Relaxed structures from a DFT study of an O vacancy near the interface of amorphous HfO2 on amorphous InGaZnO4

They can include metastable forms and reference structures, such as a clean host or a free molecule. Learned potentials proposed many of the starting structures, and made any amorphous part.

A reaction's end (Ga20H2Hf40In20O159Zn20), relaxed in r2SCAN:
261
Lattice="11 0 0 0 11 0 0 0 26.3517" pbc="T T T"
O 6.084 8.433 0.15
In 1.711 9.34 0.263
O 4.389 5.736 0.433
O 5.25 0.141 0.503
O 3.451 8.306 0.647
H 8.522 3.459 0.706
Ga 0.74 4.304 0.713
In 9.817 1.754 0.877
O 10.274 5.532 0.866
Zn 5.176 2.084 1.049
O 0.21 7.92 1.154
H 8.491 3.326 1.455
O 7.735 9.9 1.519
Zn 6.917 7.368 1.573
O 7.194 5.342 1.719
In 4.869 9.582 1.816
In 1.903 1.064 1.921
O 0.566 2.776 1.948
In 9.698 9.367 1.887
O 0.701 10.318 1.882
Zn 7.256 0.674 2.037
O 1.777 5.378 1.967
O 3.601 2.238 2.247
In 3.632 6.604 2.17
O 8.699 7.435 2.321
Ga 9.02 5.521 2.39
O 6.557 2.432 2.454
Ga 0.722 6.834 2.581
O 9.174 1.167 2.812
O 5.341 7.743 2.793
O 3.237 10.514 2.815
Zn 2.818 3.835 2.939
Zn 6.145 4.227 2.997
O 2.084 7.92 3.089
O 5.85 10.871 3.403
O 4.432 4.901 3.492
Ga 1.705 9.687 3.603
Zn 4.271 1.011 3.723
In 10.845 3.965 3.807
O 10.528 6.246 3.822
Zn 8.083 2.387 4.003
O 10.174 9.367 3.96
O 1.23 0.611 4.11
In 10.183 0.405 4.633
O 1.806 4.048 4.577
O 7.609 6.022 4.565
In 9.053 7.666 4.613
In 5.702 7.18 4.783
Ga 6.79 10.389 4.879
O 3.589 6.807 5.01
O 6.732 3.301 5.068
O 7.197 8.655 5.058
O 10.159 2.605 5.249
O 8.135 0.657 5.298
O 3.697 1.827 5.388
O 2.067 9.457 5.457
In 3.518 4.782 5.568
Ga 7.218 4.848 5.928
In 2.002 0.664 6.117
Zn 5.377 2.19 6.124
Ga 2.948 8.017 6.182
O 5.897 0.116 6.342
O 5.572 5.591 6.346
O 10.959 10.764 6.532
O 9.827 7.598 6.585
O 4.709 8.468 6.754
Zn 0.34 8.828 6.835
Ga 10.603 3.087 6.972
Ga 7.704 0.987 7.133
O 8.3 4.913 7.419
O 0.02 4.804 7.469
O 1.763 7.47 7.459
Ga 4.838 10.143 7.497
O 0.974 1.958 7.633
O 3.203 4.498 7.606
Ga 9.707 6.137 7.639
O 6.434 2.261 7.73
Zn 5.53 6.959 7.743
O 3.111 10.753 7.73
O 9.161 2.189 7.803
Zn 1.685 5.638 8.141
O 8.435 10.614 8.115
In 10.378 0.429 8.471
O 7.18 7.259 8.698
In 7.773 3.485 8.947
O 0.558 9.574 8.881
O 5.728 10.412 9.059
Zn 2.004 2.3 9.184
Ga 4.163 4.539 9.274
O 4.482 6.44 9.272
In 7.538 9.181 9.27
Ga 2.347 10.011 9.276
O 10.235 6.702 9.375
Zn 5.481 1.395 9.456
O 3.916 2.68 9.558
O 6.071 4.478 10.024
O 3.619 8.909 9.997
O 2.374 5.403 10.132
Ga 10.87 8.363 10.112
O 2.14 0.482 10.307
O 7.157 1.963 10.289
O 10.075 0.965 10.442
O 9 3.984 10.603
In 6.309 6.587 10.568
Ga 3.133 7.148 10.554
O 9.239 9.063 10.631
Ga 9.615 5.703 10.812
O 1.323 2.767 10.968
O 1.38 7.912 11.084
O 6.457 8.759 11.095
Ga 4.9 9.842 11.101
O 5.049 0.668 11.319
In 8.284 0.633 11.36
Zn 0.638 0.621 11.576
In 3.382 1.839 11.583
O 8.161 6.442 11.642
Zn 6.746 3.33 11.714
Ga 1.696 4.417 11.662
O 10.988 5.216 11.924
O 4.527 6.746 11.891
O 3.492 3.915 12.144
In 9.856 3.212 12.437
In 8.559 8.449 12.577
O 0.264 9.943 12.551
O 4.204 9.406 12.777
O 7.926 2.159 12.885
Ga 4.456 5.223 12.893
Ga 1.052 8.325 12.97
O 8.002 10.495 13.023
O 6.18 4.523 13.147
O 10.78 1.555 13.213
O 2.643 1.006 13.332
O 2.006 6.687 13.442
O 10.38 7.487 13.367
Zn 5.501 8.244 13.469
O 1.185 3.92 13.597
Zn 7.753 5.785 13.713
O 7.195 7.616 13.861
O 9.384 4.591 13.98
Zn 10.301 10.708 13.964
Hf 0.215 5.722 14.128
Zn 3.282 10.317 14.159
Hf 1.439 2.126 14.465
Hf 7.418 0.954 14.609
O 4.255 5.51 14.722
O 1.847 8.854 14.732
O 5.654 2.247 15.06
Hf 2.987 7.131 15.26
O 4.705 8.215 15.313
Hf 5.668 4.225 15.395
O 8.973 10.861 15.365
O 0.684 0.308 15.506
O 8.436 2.342 15.695
O 7.342 5.189 15.669
O 6.094 10.825 15.726
O 2.892 2.613 15.846
O 1.648 5.653 15.821
O 0.096 2.785 15.923
O 10.194 6.007 15.91
O 3.357 10.728 16.063
Hf 9.194 4.251 16.179
Hf 10.005 1.145 16.545
Hf 4.535 1.255 16.525
Hf 1.318 9.733 16.713
Hf 5.847 9.028 16.76
O 7.521 8.032 16.905
O 2.41 7.849 17.13
O 10.815 8.251 17.11
O 5.386 4.266 17.331
Hf 0.608 6.405 17.437
Hf 1.778 3.343 17.478
O 10.9 4.331 17.638
O 10.496 10.594 17.797
O 8.312 4.599 17.941
O 5.097 7.399 17.899
O 5.873 1.469 18.037
Hf 6.753 6.093 18.126
Hf 9.047 8.739 18.109
O 9.333 1.968 18.26
O 3.485 2.266 18.264
O 2.259 10.255 18.355
O 2.128 5.13 18.547
O 5.116 9.919 18.514
O 7.968 10.389 18.534
O 1.039 1.976 18.661
Hf 3.559 8.492 19.002
Hf 5.231 3.214 19.154
O 8.129 7.171 19.174
Hf 9.837 3.761 19.274
O 10.607 6.122 19.302
Hf 9.684 0.405 19.609
Hf 6.325 0.246 19.727
Hf 2.573 0.838 19.682
O 5.846 5.29 19.685
O 1.684 7.755 19.679
O 9.994 8.912 19.942
O 6.863 2.519 20.166
O 4.581 1.272 20.373
Hf 1.399 5.745 20.367
O 8.642 4.774 20.496
O 0.522 0.149 20.593
O 4.279 7.593 20.645
O 3.013 9.923 20.615
O 9.719 2.18 20.691
O 0.424 4.025 20.715
O 4.17 3.828 20.787
O 8.126 0.145 20.902
Hf 9.275 6.678 20.879
Hf 0.806 9.105 21.013
O 2.281 1.982 21.389
O 5.995 9.913 21.435
Hf 4.684 5.724 21.58
Hf 7.572 3.554 21.727
O 0.175 6.996 21.739
Hf 0.374 2.217 21.849
O 7.919 7.802 21.845
O 2.565 5.924 21.98
Hf 4.143 2.341 22.317
O 6.515 5.198 22.276
Hf 4.19 9.234 22.253
Hf 7.891 9.744 22.362
O 10.107 9.482 22.521
O 2.085 8.683 22.599
O 8.96 5.583 22.814
O 4.062 0.245 22.853
O 6.206 2.422 22.875
O 8.864 2.779 23.125
O 5.076 7.389 23.073
O 4.16 4.279 23.221
O 0.611 0.782 23.417
Hf 1.54 6.951 23.441
O 0.489 3.382 23.489
Hf 7.256 6.707 23.556
O 8.57 0.068 23.97
O 7.228 8.763 24.097
O 3.263 2.128 24.308
Hf 9.714 4.383 24.264
Hf 10.452 10.315 24.303
Hf 7.444 1.927 24.467
O 4.006 9.295 24.499
O 6.17 0.309 24.576
O 0.115 5.968 24.589
O 2.963 6.357 24.706
Hf 4.176 0.259 24.888
Hf 1.234 2.044 24.949
O 5.896 5.894 24.892
O 0.652 8.574 24.893
Hf 3.927 4.364 25.185
O 8.5 6.426 25.202
O 8.046 3.742 25.258
Hf 4.595 7.447 25.302
O 5.457 3.144 25.833
Hf 7.328 10.015 25.782
O 10.941 0.631 25.873
O 10.65 3.215 25.857
Hf 10.17 7.209 25.862
O 9.329 9.202 25.866
O 2.169 3.702 26.014
O 2.458 0.384 26.155
O 7.993 1.078 26.34
Zn 6.719 4.779 26.264

A reaction's end (Ga20H2Hf40In20O159Zn20), relaxed in r2SCAN:
261
Lattice="11 0 0 0 11 0 0 0 26.3517" pbc="T T T"
O 7.89 1.087 0.028
O 6.055 8.445 0.113
In 1.731 9.357 0.227
O 4.374 5.748 0.428
O 5.191 0.149 0.48
Ga 0.855 4.32 0.73
O 3.433 8.293 0.668
In 9.564 2.124 0.848
O 10.448 5.653 0.781
Zn 5.184 2.076 1.05
O 0.205 7.986 1.087
O 7.662 9.846 1.525
Zn 6.937 7.465 1.569
O 7.16 5.426 1.657
H 9.11 3.793 1.845
In 9.695 9.49 1.826
In 4.862 9.598 1.801
O 0.7 10.318 1.82
In 1.82 1.073 1.943
O 1.857 5.374 1.944
Zn 7.265 0.659 2.039
Ga 9.014 5.492 2.033
O 0.593 2.889 2.069
O 3.59 2.179 2.249
In 3.624 6.636 2.202
O 8.765 7.431 2.236
O 6.642 2.5 2.368
Ga 0.629 6.738 2.41
O 9.196 1.069 2.73
O 5.353 7.782 2.782
O 3.201 10.432 2.798
Zn 2.922 3.837 2.916
Zn 6.177 4.279 2.951
O 1.922 7.813 3.126
O 5.837 10.924 3.393
O 4.482 4.946 3.457
O 10.375 5.818 3.492
Ga 1.642 9.609 3.573
Zn 4.164 0.917 3.751
Zn 7.985 2.421 3.94
O 10.204 9.286 3.903
In 0.04 3.801 3.979
O 1.214 0.5 4.058
H 9.056 3.683 4.173
O 7.551 6.007 4.525
In 9.044 7.568 4.467
In 10.162 0.352 4.595
O 1.979 4.147 4.579
In 5.739 7.241 4.779
Ga 6.808 10.419 4.843
O 3.643 6.866 4.954
O 7.263 8.69 4.983
O 6.538 3.293 5.077
O 8.136 0.734 5.253
O 3.63 1.68 5.428
O 10.773 2.337 5.398
O 2.025 9.41 5.45
In 3.647 4.855 5.575
Ga 7.187 4.81 5.884
In 1.899 0.623 6.117
Zn 5.288 2.159 6.153
Ga 2.97 8.018 6.169
O 5.932 0.1 6.337
O 5.592 5.646 6.352
O 9.919 7.434 6.397
O 10.901 10.674 6.509
O 4.732 8.48 6.74
Zn 0.352 8.754 6.748
Ga 7.688 0.987 7.109
Ga 10.698 2.986 7.091
O 8.303 4.881 7.361
O 1.791 7.407 7.427
O 0.065 4.731 7.482
Ga 4.831 10.159 7.486
O 3.269 4.461 7.596
Ga 9.741 6.065 7.571
O 6.417 2.247 7.732
O 3.09 10.711 7.722
O 0.974 1.8 7.809
O 9.155 2.164 7.772
Zn 5.531 6.984 7.762
Zn 1.736 5.588 8.128
O 8.405 10.59 8.077
In 10.356 0.338 8.47
O 7.186 7.259 8.7
In 7.778 3.472 8.92
O 0.58 9.527 8.86
O 5.709 10.405 9.062
Zn 2.066 2.197 9.269
Ga 4.19 4.511 9.278
O 4.49 6.418 9.276
O 10.233 6.668 9.311
In 7.527 9.182 9.276
Ga 2.359 9.978 9.281
Zn 5.5 1.375 9.475
O 3.948 2.655 9.604
O 6.092 4.466 10.019
O 3.632 8.873 10.003
O 2.393 5.358 10.134
Ga 10.88 8.315 10.076
O 7.176 1.959 10.283
O 2.21 0.409 10.383
O 10.078 0.915 10.434
O 9.026 3.957 10.568
In 6.322 6.576 10.569
Ga 3.14 7.116 10.556
O 9.256 9.023 10.602
Ga 9.632 5.679 10.772
O 1.347 2.705 11.025
O 1.377 7.876 11.073
O 6.467 8.753 11.102
Ga 4.896 9.823 11.109
O 5.106 0.644 11.361
In 8.288 0.633 11.37
Zn 0.646 0.606 11.576
In 3.434 1.807 11.646
O 8.184 6.418 11.62
Zn 6.757 3.327 11.706
Ga 1.709 4.378 11.668
O 10.998 5.193 11.902
O 4.538 6.727 11.889
O 3.504 3.892 12.17
In 9.865 3.209 12.431
In 8.577 8.431 12.555
O 0.27 9.935 12.563
O 4.2 9.381 12.782
O 7.928 2.157 12.888
Ga 4.466 5.213 12.899
Ga 1.055 8.316 12.961
O 8.057 10.484 13.033
O 6.192 4.517 13.145
O 10.773 1.546 13.217
O 2.668 0.993 13.38
O 2.013 6.683 13.442
O 10.386 7.47 13.354
Zn 5.51 8.23 13.473
O 1.183 3.913 13.601
Zn 7.768 5.773 13.702
O 7.208 7.602 13.837
O 9.393 4.583 13.976
Zn 10.271 10.701 13.958
Hf 0.221 5.714 14.122
Zn 3.291 10.29 14.176
Hf 1.428 2.113 14.47
Hf 7.421 0.961 14.619
O 4.263 5.51 14.725
O 1.845 8.846 14.738
O 5.653 2.252 15.062
Hf 2.987 7.129 15.264
O 4.708 8.212 15.314
Hf 5.678 4.229 15.399
O 8.966 10.868 15.388
O 0.675 0.309 15.516
O 8.431 2.349 15.707
O 7.352 5.194 15.664
O 6.089 10.829 15.718
O 2.882 2.611 15.849
O 1.648 5.65 15.822
O 0.093 2.79 15.931
O 10.196 6.011 15.901
O 3.36 10.716 16.076
Hf 9.194 4.258 16.185
Hf 4.524 1.26 16.521
Hf 10.003 1.151 16.561
Hf 1.313 9.734 16.714
Hf 5.84 9.039 16.763
O 7.518 8.049 16.909
O 2.404 7.851 17.132
O 10.804 8.261 17.114
O 5.389 4.284 17.333
Hf 0.598 6.414 17.431
Hf 1.77 3.354 17.475
O 10.89 4.342 17.643
O 10.487 10.602 17.814
O 8.31 4.614 17.948
O 5.094 7.408 17.904
O 5.859 1.478 18.029
Hf 6.75 6.107 18.135
Hf 9.041 8.758 18.117
O 9.33 1.983 18.278
O 3.476 2.281 18.262
O 2.247 10.265 18.355
O 2.119 5.146 18.544
O 5.11 9.929 18.512
O 7.961 10.406 18.541
O 1.03 1.984 18.656
Hf 3.556 8.505 19.005
Hf 5.223 3.222 19.149
O 8.121 7.189 19.181
Hf 9.83 3.779 19.287
O 10.597 6.141 19.301
Hf 9.677 0.423 19.625
Hf 6.316 0.258 19.731
Hf 2.567 0.849 19.677
O 5.849 5.298 19.692
O 1.678 7.779 19.679
O 9.98 8.934 19.959
O 6.854 2.525 20.158
O 4.572 1.286 20.369
Hf 1.388 5.769 20.356
O 8.642 4.794 20.515
O 0.52 0.17 20.601
O 4.277 7.605 20.649
O 3.016 9.938 20.606
O 9.713 2.201 20.721
O 0.424 4.044 20.715
O 4.167 3.842 20.785
O 8.114 0.175 20.905
Hf 9.265 6.708 20.89
Hf 0.802 9.127 21.014
O 2.277 2.003 21.377
O 5.988 9.932 21.43
Hf 4.679 5.734 21.578
Hf 7.544 3.574 21.72
O 0.17 7.037 21.729
O 7.906 7.833 21.848
Hf 0.382 2.244 21.856
O 2.559 5.937 21.967
Hf 4.129 2.351 22.315
O 6.51 5.224 22.282
Hf 4.187 9.246 22.252
Hf 7.896 9.78 22.371
O 2.089 8.707 22.581
O 10.07 9.552 22.552
O 4.044 0.245 22.841
O 8.947 5.636 22.832
O 6.176 2.445 22.873
O 5.075 7.406 23.09
O 8.781 2.867 23.17
O 4.154 4.298 23.215
O 0.619 0.818 23.433
Hf 1.554 6.974 23.418
O 0.444 3.407 23.499
Hf 7.25 6.736 23.562
O 8.522 0.141 23.981
O 7.245 8.787 24.101
O 3.259 2.137 24.286
Hf 9.709 4.426 24.285
Hf 10.412 10.424 24.338
Hf 7.37 1.974 24.504
O 0.099 6.042 24.516
O 3.956 9.294 24.518
O 6.127 0.321 24.563
O 2.949 6.348 24.699
Hf 4.131 0.268 24.874
O 5.899 5.873 24.89
O 0.633 8.663 24.857
Hf 1.211 2.071 24.983
Hf 3.969 4.367 25.183
O 8.505 6.411 25.231
Hf 4.577 7.434 25.314
O 8.182 3.659 25.449
O 5.513 3.11 25.787
Hf 10.185 7.305 25.79
Hf 7.282 10.043 25.776
O 10.798 0.813 25.901
O 10.739 3.35 25.891
O 9.303 9.274 25.866
O 2.382 0.42 26.121
O 2.258 3.651 26.055
Zn 6.775 4.755 26.236

A reaction's end (Ga20Hf40In20O159Zn20), relaxed in r2SCAN:
259
Lattice="11 0 0 0 11 0 0 0 26.3517" pbc="T T T"
O 7.891 1.03 0.018
O 6.093 8.403 0.147
In 1.738 9.309 0.256
O 4.421 5.703 0.434
O 5.203 0.11 0.461
O 3.474 8.275 0.645
Ga 0.854 4.342 0.718
In 9.606 2.048 0.755
O 10.35 5.555 0.896
Zn 5.215 2.053 0.999
O 0.237 7.924 1.131
O 7.707 9.866 1.546
Zn 6.96 7.408 1.606
O 7.224 5.362 1.724
In 9.712 9.415 1.848
In 4.873 9.581 1.814
In 1.847 1.083 1.886
O 0.718 10.305 1.855
O 0.608 2.849 1.966
O 1.841 5.397 1.979
Zn 7.29 0.666 2.061
O 3.614 2.213 2.178
In 3.665 6.598 2.179
O 6.627 2.481 2.325
O 8.761 7.429 2.302
Ga 9.041 5.48 2.356
Ga 0.725 6.826 2.551
O 9.203 1.246 2.719
O 5.362 7.753 2.797
O 3.224 10.511 2.78
Zn 2.876 3.803 2.932
Zn 6.159 4.227 2.956
O 2.076 7.915 3.091
O 5.846 10.908 3.379
O 4.461 4.893 3.484
Ga 1.695 9.688 3.574
Zn 4.23 0.999 3.688
In 10.931 3.95 3.79
O 10.54 6.175 3.786
Zn 8.149 2.495 3.897
O 10.194 9.386 3.928
O 1.232 0.628 4.081
In 10.186 0.432 4.59
O 1.871 4.037 4.575
O 7.626 6.045 4.569
In 9.079 7.668 4.569
In 5.735 7.205 4.79
Ga 6.812 10.415 4.84
O 6.762 3.308 5.015
O 3.621 6.817 4.987
O 7.23 8.684 5.014
O 8.153 0.688 5.247
O 10.185 2.63 5.222
O 3.714 1.81 5.366
O 2.076 9.471 5.432
In 3.561 4.797 5.564
Ga 7.235 4.845 5.906
In 2.009 0.669 6.094
Zn 5.409 2.187 6.07
Ga 2.963 8.029 6.149
O 5.926 0.123 6.317
O 5.59 5.589 6.34
O 9.854 7.596 6.543
O 10.964 10.78 6.5
O 4.729 8.476 6.729
Zn 0.354 8.842 6.804
Ga 10.621 3.096 6.956
Ga 7.726 1.001 7.091
O 0.04 4.812 7.449
O 8.314 4.919 7.402
O 1.782 7.478 7.428
Ga 4.856 10.157 7.468
O 0.988 1.963 7.618
O 3.22 4.509 7.599
Ga 9.723 6.143 7.61
O 6.451 2.274 7.696
Zn 5.534 6.963 7.735
O 3.124 10.755 7.708
O 9.178 2.197 7.778
Zn 1.703 5.651 8.122
O 8.444 10.622 8.081
In 10.387 0.432 8.448
O 7.182 7.276 8.686
In 7.783 3.488 8.928
O 0.571 9.575 8.856
O 5.734 10.424 9.038
Zn 2.012 2.304 9.174
Ga 4.174 4.545 9.267
O 4.489 6.449 9.266
In 7.545 9.2 9.252
Ga 2.36 10.018 9.256
Zn 5.488 1.402 9.437
O 10.242 6.704 9.353
O 3.925 2.686 9.552
O 6.081 4.487 10.014
O 3.624 8.916 9.993
O 2.38 5.41 10.126
Ga 10.878 8.366 10.089
O 2.145 0.485 10.293
O 7.162 1.968 10.273
O 10.082 0.96 10.422
Ga 3.138 7.154 10.549
O 9.003 3.985 10.593
In 6.317 6.6 10.557
O 9.248 9.065 10.612
Ga 9.62 5.706 10.793
O 1.331 2.77 10.959
O 1.379 7.916 11.076
O 6.467 8.776 11.084
Ga 4.903 9.848 11.096
O 5.053 0.674 11.306
In 8.293 0.645 11.353
Zn 0.639 0.618 11.563
In 3.384 1.843 11.577
O 8.168 6.447 11.627
Zn 6.755 3.341 11.7
Ga 1.698 4.422 11.654
O 10.987 5.219 11.916
O 4.534 6.752 11.885
O 3.491 3.92 12.144
In 9.858 3.224 12.436
In 8.563 8.451 12.558
O 0.269 9.949 12.554
O 4.21 9.413 12.773
O 7.925 2.165 12.882
Ga 4.462 5.227 12.886
Ga 1.047 8.327 12.963
O 8.041 10.503 13.021
O 6.186 4.529 13.143
O 10.774 1.556 13.201
O 2.64 1.01 13.327
O 2.003 6.688 13.438
O 10.377 7.488 13.364
Zn 5.501 8.248 13.468
O 1.173 3.918 13.594
Zn 7.756 5.791 13.714
O 7.199 7.622 13.848
O 9.38 4.595 13.983
Zn 10.278 10.714 13.954
Hf 0.212 5.724 14.128
Zn 3.275 10.318 14.152
Hf 1.428 2.122 14.461
Hf 7.42 0.961 14.613
O 4.254 5.509 14.716
O 1.844 8.852 14.733
O 5.655 2.249 15.051
Hf 2.984 7.128 15.257
O 4.704 8.21 15.31
Hf 5.669 4.227 15.391
O 8.97 10.87 15.379
O 0.673 0.308 15.514
O 8.431 2.346 15.713
O 7.34 5.197 15.679
O 6.092 10.822 15.716
O 2.881 2.613 15.841
O 1.643 5.652 15.82
O 0.088 2.784 15.925
O 10.193 6.009 15.914
O 3.353 10.725 16.057
Hf 9.192 4.255 16.188
Hf 4.528 1.256 16.511
Hf 10.002 1.145 16.566
Hf 1.31 9.727 16.708
Hf 5.841 9.027 16.759
O 7.522 8.045 16.914
O 2.406 7.843 17.128
O 10.811 8.249 17.124
O 5.377 4.25 17.324
Hf 0.607 6.401 17.443
Hf 1.769 3.339 17.476
O 10.892 4.328 17.643
O 10.482 10.592 17.818
O 5.095 7.386 17.894
O 5.853 1.448 18.026
O 8.312 4.6 17.954
Hf 6.754 6.091 18.132
Hf 9.046 8.741 18.127
O 9.336 1.974 18.293
O 3.474 2.26 18.258
O 2.256 10.244 18.347
O 2.123 5.128 18.546
O 5.112 9.899 18.518
O 7.969 10.393 18.558
O 1.031 1.962 18.652
Hf 3.554 8.478 18.999
Hf 5.22 3.195 19.141
O 8.125 7.165 19.181
Hf 9.834 3.776 19.295
O 10.6 6.104 19.316
Hf 9.666 0.415 19.632
Hf 6.315 0.232 19.738
Hf 2.565 0.823 19.669
O 5.849 5.27 19.684
O 1.675 7.747 19.677
O 9.991 8.889 19.964
O 6.85 2.475 20.143
O 4.564 1.251 20.363
Hf 1.4 5.743 20.372
O 8.639 4.771 20.532
O 0.507 0.151 20.601
O 4.276 7.576 20.646
O 2.999 9.904 20.609
O 0.44 4.008 20.705
O 9.678 2.199 20.758
O 4.17 3.811 20.782
O 8.117 0.145 20.925
Hf 9.276 6.687 20.898
Hf 0.804 9.099 21.027
O 2.278 1.972 21.37
O 5.99 9.904 21.441
Hf 4.692 5.701 21.579
Hf 7.55 3.508 21.71
O 0.184 6.999 21.747
Hf 0.386 2.209 21.848
O 7.91 7.812 21.847
O 2.569 5.912 21.984
Hf 4.191 9.205 22.244
Hf 4.13 2.315 22.308
O 6.532 5.172 22.274
Hf 7.895 9.756 22.395
O 2.09 8.669 22.602
O 10.092 9.508 22.55
O 4.032 0.209 22.834
O 6.162 2.392 22.849
O 8.989 5.635 22.844
O 5.104 7.354 23.076
O 4.167 4.27 23.21
O 8.706 2.878 23.253
O 0.619 0.784 23.429
O 0.425 3.374 23.485
Hf 7.271 6.693 23.543
Hf 1.553 6.941 23.452
O 8.542 0.063 24.01
O 7.254 8.724 24.121
O 3.269 2.106 24.288
Hf 9.698 4.399 24.325
Hf 10.43 10.36 24.341
O 6.142 0.272 24.546
O 4.003 9.249 24.492
Hf 7.29 1.987 24.565
O 0.126 5.981 24.605
O 2.989 6.331 24.703
Hf 4.143 0.221 24.864
O 5.928 5.823 24.891
O 0.637 8.589 24.896
Hf 1.234 2.05 24.962
Hf 4.012 4.343 25.175
O 8.511 6.293 25.242
Hf 4.622 7.412 25.306
O 8.264 3.566 25.615
O 5.582 3.043 25.698
Hf 7.307 10.007 25.788
O 10.833 0.759 25.889
O 10.77 3.321 25.871
Hf 10.169 7.212 25.875
O 9.317 9.191 25.893
O 2.266 3.682 26.021
O 2.395 0.368 26.104
Zn 6.898 4.81 26.256
